Relaxed crystal structures

Na4GaAl2Si3O12Br (Cc), relaxed in r2SCAN:
{"group": "Cc", "cell": {"a": 12.658, "b": 12.654, "c": 8.947, "beta": 89.97}, "sites": [["Na", "4a", 0, 0.0666, 0], ["Na", "4a", 0.0026, 0.4354, 0.9977], ["Na", "4a", 0.1792, 0.2537, 0.6256], ["Na", "4a", 0.3111, 0.2492, 0.1378], ["Ga", "4a", 0.3724, 0.1256, 0.8181], ["Al", "4a", 0.1225, 0.1244, 0.3124], ["Al", "4a", 0.2497, 0.5028, 0.0655], ["Si", "4a", 0.125, 0.3751, 0.3128], ["Si", "4a", 0.2464, 0.0028, 0.5653], ["Si", "4a", 0.3733, 0.3767, 0.818], ["O", "4a", 0.0064, 0.3969, 0.2499], ["O", "4a", 0.1444, 0.2545, 0.3685], ["O", "4a", 0.1448, 0.4514, 0.4563], ["O", "4a", 0.148, 0.0397, 0.4614], ["O", "4a", 0.2053, 0.3976, 0.1747], ["O", "4a", 0.2066, 0.0981, 0.1625], ["O", "4a", 0.2793, 0.1046, 0.666], ["O", "4a", 0.2929, 0.3932, 0.6783], ["O", "4a", 0.3505, 0.0331, 0.9715], ["O", "4a", 0.3542, 0.2596, 0.8881], ["O", "4a", 0.3539, 0.4606, 0.9528], ["O", "4a", 0.4924, 0.3944, 0.755], ["Br", "4a", -0.0019, 0.2508, 0.8156]]}

Na4GaAl2Si3O12Cl (Cc), relaxed in r2SCAN:
{"group": "Cc", "cell": {"a": 12.576, "b": 12.573, "c": 8.89, "beta": 89.97}, "sites": [["Na", "4a", 0, 0.0749, 0], ["Na", "4a", 0.0025, 0.427, 0.9977], ["Na", "4a", 0.1712, 0.2536, 0.6423], ["Na", "4a", 0.3195, 0.2492, 0.154], ["Ga", "4a", 0.3726, 0.1256, 0.8261], ["Al", "4a", 0.1227, 0.1244, 0.3208], ["Al", "4a", 0.2497, 0.5027, 0.0737], ["Si", "4a", 0.1251, 0.3751, 0.3212], ["Si", "4a", 0.2464, 0.0026, 0.5735], ["Si", "4a", 0.3734, 0.3768, 0.826], ["O", "4a", 0.0067, 0.3956, 0.2535], ["O", "4a", 0.1435, 0.2546, 0.3819], ["O", "4a", 0.1429, 0.4544, 0.4634], ["O", "4a", 0.1463, 0.0367, 0.4687], ["O", "4a", 0.2082, 0.3956, 0.1842], ["O", "4a", 0.2097, 0.1, 0.1717], ["O", "4a", 0.2766, 0.1059, 0.6752], ["O", "4a", 0.2903, 0.3916, 0.6875], ["O", "4a", 0.3521, 0.0303, 0.9784], ["O", "4a", 0.3555, 0.2597, 0.9002], ["O", "4a", 0.3556, 0.4631, 0.9599], ["O", "4a", 0.4924, 0.3934, 0.7587], ["Cl", "4a", -0.0018, 0.2508, 0.8238]]}

Na4GaAl2Ge3O12Br (Cc), relaxed in r2SCAN:
{"group": "Cc", "cell": {"a": 12.889, "b": 12.887, "c": 9.129, "beta": 89.98}, "sites": [["Na", "4a", 0, 0.0711, 0], ["Na", "4a", 0.0026, 0.4305, 0.9968], ["Na", "4a", 0.1753, 0.2539, 0.6342], ["Na", "4a", 0.3163, 0.2489, 0.1452], ["Ga", "4a", 0.3729, 0.1256, 0.8212], ["Al", "4a", 0.1229, 0.1245, 0.3169], ["Al", "4a", 0.2498, 0.5022, 0.0692], ["Ge", "4a", 0.1253, 0.3752, 0.3168], ["Ge", "4a", 0.2469, 0.0025, 0.5691], ["Ge", "4a", 0.3735, 0.3767, 0.8215], ["O", "4a", 0.002, 0.3965, 0.243], ["O", "4a", 0.1444, 0.25, 0.3842], ["O", "4a", 0.1424, 0.4598, 0.4642], ["O", "4a", 0.1407, 0.0365, 0.4608], ["O", "4a", 0.2133, 0.3942, 0.174], ["O", "4a", 0.2102, 0.1055, 0.1722], ["O", "4a", 0.2776, 0.1117, 0.6741], ["O", "4a", 0.2854, 0.3915, 0.6778], ["O", "4a", 0.3577, 0.0309, 0.9693], ["O", "4a", 0.355, 0.2546, 0.9009], ["O", "4a", 0.3566, 0.4677, 0.9611], ["O", "4a", 0.4974, 0.3938, 0.7483], ["Br", "4a", -0.0014, 0.2504, 0.8193]]}

Na4GaAl2Si3O12I (Cc), relaxed in r2SCAN:
{"group": "Cc", "cell": {"a": 12.774, "b": 12.767, "c": 9.028, "beta": 89.98}, "sites": [["Na", "4a", -0.0026, 0.0535, 0.0023], ["Na", "4a", 0, 0.4484, 1], ["Na", "4a", 0.189, 0.2536, 0.6015], ["Na", "4a", 0.2949, 0.2493, 0.1145], ["Ga", "4a", 0.3695, 0.1257, 0.8077], ["Al", "4a", 0.1195, 0.1244, 0.3013], ["Al", "4a", 0.2469, 0.5032, 0.0548], ["Si", "4a", 0.1221, 0.3752, 0.3017], ["Si", "4a", 0.2436, 0.0031, 0.5546], ["Si", "4a", 0.3703, 0.3767, 0.8077], ["O", "4a", 0.0033, 0.3989, 0.2464], ["O", "4a", 0.1429, 0.2544, 0.3495], ["O", "4a", 0.145, 0.4467, 0.4471], ["O", "4a", 0.1479, 0.0442, 0.4517], ["O", "4a", 0.1981, 0.4007, 0.1621], ["O", "4a", 0.1991, 0.0951, 0.1501], ["O", "4a", 0.2805, 0.1026, 0.654], ["O", "4a", 0.294, 0.3956, 0.6662], ["O", "4a", 0.3454, 0.0374, 0.9628], ["O", "4a", 0.3496, 0.2594, 0.8716], ["O", "4a", 0.3485, 0.4569, 0.9439], ["O", "4a", 0.4895, 0.3959, 0.7512], ["I", "4a", -0.0048, 0.2506, 0.805]]}

K4GaAl2Si3O12Br (Cc), relaxed in r2SCAN:
{"group": "Cc", "cell": {"a": 13.231, "b": 13.225, "c": 9.366, "beta": 90}, "sites": [["K", "4a", 0, 0.0551, 0], ["K", "4a", 0.0009, 0.4468, 1.0005], ["K", "4a", 0.1953, 0.2513, 0.6082], ["K", "4a", 0.3041, 0.2496, 0.1091], ["Ga", "4a", 0.3752, 0.1257, 0.8052], ["Al", "4a", 0.1243, 0.125, 0.3033], ["Al", "4a", 0.2511, 0.5009, 0.0542], ["Si", "4a", 0.1276, 0.3752, 0.3034], ["Si", "4a", 0.2479, 0.0007, 0.5542], ["Si", "4a", 0.375, 0.3773, 0.805], ["O", "4a", 0.0087, 0.403, 0.2842], ["O", "4a", 0.1485, 0.2546, 0.3188], ["O", "4a", 0.1669, 0.43, 0.4486], ["O", "4a", 0.1687, 0.0621, 0.4543], ["O", "4a", 0.1847, 0.4151, 0.1605], ["O", "4a", 0.1843, 0.079, 0.1506], ["O", "4a", 0.3092, 0.0847, 0.6459], ["O", "4a", 0.3194, 0.4154, 0.6603], ["O", "4a", 0.3322, 0.063, 0.9664], ["O", "4a", 0.3472, 0.2589, 0.8266], ["O", "4a", 0.3364, 0.4354, 0.9473], ["O", "4a", 0.4951, 0.3981, 0.7877], ["Br", "4a", -0.0001, 0.251, 0.8045]]}
